Relaxed point defects in GeLiRh2 (Fm-3m)

Each is one defect in a periodic cell, named by the atoms that it adds and removes. Nearby atoms may have rearranged, and its site needn't be the most stable one. Unless it was free, the lattice is the bulk crystal's, which may come from another functional.

One interstitial H atom (Ge4HLi4Rh8), relaxed in PBEsol with the lattice free:
17
Lattice="0 0.0284 -5.8611 5.8664 0 0 0 -5.8916 0.0284" pbc="T T T"
Ge 0.004 -5.843 -5.777
Li 0.004 -2.926 -5.806
Li 2.937 -5.762 -5.743
Ge 2.937 -3.047 -5.733
Rh 1.472 -1.461 -4.365
Rh 4.402 -1.461 -4.365
Rh 1.45 -4.41 -4.307
Rh 4.424 -4.41 -4.307
Ge 2.937 -5.86 -2.895
Ge 0.004 -2.942 -2.895
Li 2.937 -2.922 -2.865
Li 0.004 0.009 -2.902
Rh 1.463 -4.404 -1.405
Rh 4.41 -4.404 -1.405
Rh 1.427 -1.442 -1.434
Rh 4.446 -1.442 -1.434
H 2.937 -1.329 -0.765
